Relaxed surfaces of MoPd3 (R-3m)

Miller indices refer to the conventional cell with roughly a = 2.8 Å, c = 27.2 Å. A slab's termination, or an adsorbate's site, needn't be the most stable one. Unless it was free, the lattice is the bulk crystal's, which may come from another functional.

A (0001) slab (1 Mo and 3 Pd atoms), relaxed in RPBE with the first 2 atoms held:
4
Lattice="2.808 0 0 -1.404 2.4318 0 0 0 21.4018" pbc="T T F"
Pd 0 0 6.042
Mo 0 1.621 8.268
Pd 1.404 0.811 10.466
Pd 0 0 12.825

A (0001) slab with H added as an adsorbate (1 H, 4 Mo and 12 Pd atoms), relaxed in RPBE with the first 8 atoms held:
17
Lattice="5.6159 0 0 -2.808 4.8635 0 0 0 21.4018" pbc="T T F"
Pd 0 0 6.042
Pd 2.808 0 6.042
Pd -1.404 2.432 6.042
Pd 1.404 2.432 6.042
Mo 0 1.621 8.268
Mo 2.808 1.621 8.268
Mo -1.404 4.053 8.268
Mo 1.404 4.053 8.268
Pd 1.407 0.809 10.462
Pd 4.209 0.809 10.462
Pd 0 3.246 10.462
Pd 2.808 3.242 10.467
Pd 2.808 0 12.815
Pd 0 0.018 12.86
Pd -1.388 2.423 12.86
Pd 1.388 2.423 12.86
H 2.808 3.242 13.639

A (0001) slab with H added as an adsorbate (1 H, 4 Mo and 12 Pd atoms), relaxed in RPBE with the first 8 atoms held:
17
Lattice="5.6159 0 0 -2.808 4.8635 0 0 0 21.4018" pbc="T T F"
Pd 0 0 6.042
Pd 2.808 0 6.042
Pd -1.404 2.432 6.042
Pd 1.404 2.432 6.042
Mo 0 1.621 8.268
Mo 2.808 1.621 8.268
Mo -1.404 4.053 8.268
Mo 1.404 4.053 8.268
Pd 1.405 0.81 10.464
Pd 4.21 0.81 10.464
Pd 0 3.244 10.464
Pd 2.808 3.242 10.462
Pd 2.808 0 12.829
Pd 1.421 2.442 12.853
Pd 4.194 2.442 12.853
Pd 2.808 4.843 12.853
H 0 1.621 13.62

A (0001) slab with H added as an adsorbate (1 H, 4 Mo and 12 Pd atoms), relaxed in RPBE with the first 8 atoms held:
17
Lattice="5.6159 0 0 -2.808 4.8635 0 0 0 21.4018" pbc="T T F"
Pd 0 0 6.042
Pd 2.808 0 6.042
Pd -1.404 2.432 6.042
Pd 1.404 2.432 6.042
Mo 0 1.621 8.268
Mo 2.808 1.621 8.268
Mo -1.404 4.053 8.268
Mo 1.404 4.053 8.268
Pd 1.417 0.818 10.476
Pd 4.199 0.818 10.476
Pd 0 3.242 10.467
Pd 2.808 3.228 10.476
Pd 0 0 12.848
Pd 2.808 0 12.849
Pd -1.404 2.432 12.849
Pd 1.404 2.432 12.849
H 0 0 14.386

A (0001) slab with CO added as an adsorbate (1 C, 4 Mo, 1 O and 12 Pd atoms), relaxed in RPBE with the first 8 atoms held:
18
Lattice="5.6159 0 0 -2.808 4.8635 0 0 0 21.4018" pbc="T T F"
Pd 0 0 6.042
Pd 2.808 0 6.042
Pd -1.404 2.432 6.042
Pd 1.404 2.432 6.042
Mo 0 1.621 8.268
Mo 2.808 1.621 8.268
Mo -1.404 4.053 8.268
Mo 1.404 4.053 8.268
Pd 1.404 0.81 10.467
Pd 4.212 0.82 10.473
Pd -0.009 3.237 10.473
Pd 2.816 3.237 10.473
Pd 4.211 2.431 12.799
Pd 1.403 2.439 12.899
Pd 0.006 4.86 12.899
Pd 2.801 4.859 12.899
C 1.403 0.811 14.197
O 1.404 0.81 15.382

A (0001) slab with CO added as an adsorbate (1 C, 4 Mo, 1 O and 12 Pd atoms), relaxed in RPBE with the first 8 atoms held:
18
Lattice="5.6159 0 0 -2.808 4.8635 0 0 0 21.4018" pbc="T T F"
Pd 0 0 6.042
Pd 2.808 0 6.042
Pd -1.404 2.432 6.042
Pd 1.404 2.432 6.042
Mo 0 1.621 8.268
Mo 2.808 1.621 8.268
Mo -1.404 4.053 8.268
Mo 1.404 4.053 8.268
Pd 1.404 0.816 10.466
Pd 4.211 0.811 10.484
Pd 0.004 3.24 10.466
Pd 2.803 3.24 10.466
Pd 1.403 2.432 12.813
Pd 2.811 0.002 12.9
Pd 5.61 0.003 12.9
Pd 4.211 2.427 12.9
C -1.406 4.053 14.214
O -1.406 4.053 15.398

A (0001) slab with CO added as an adsorbate (1 C, 4 Mo, 1 O and 12 Pd atoms), relaxed in RPBE with the first 8 atoms held:
18
Lattice="5.6159 0 0 -2.808 4.8635 0 0 0 21.4018" pbc="T T F"
Pd 0 0 6.042
Pd 2.808 0 6.042
Pd -1.404 2.432 6.042
Pd 1.404 2.432 6.042
Mo 0 1.621 8.268
Mo 2.808 1.621 8.268
Mo -1.404 4.053 8.268
Mo 1.404 4.053 8.268
Pd 1.413 0.816 10.484
Pd 4.202 0.817 10.481
Pd 0 3.242 10.466
Pd 2.808 3.234 10.486
Pd -1.399 2.429 12.827
Pd 1.406 2.429 12.827
Pd 0.003 4.855 12.826
Pd -2.803 4.857 12.927
C -0.033 0.083 14.802
O -0.047 0.118 15.955

A (0001) slab (2 Mo and 6 Pd atoms), relaxed in r2SCAN with the first 4 atoms held:
8
Lattice="2.7655 0 0 -1.3827 2.395 0 0 0 30.3588" pbc="T T F"
Pd 1.383 0.798 11.707
Pd 0 0 14.022
Pd 0 1.597 16.337
Mo 1.383 0.798 18.545
Pd 0 0 7.299
Mo 0 1.597 9.51
Pd 0 0 20.739
Pd 0 1.597 23.039
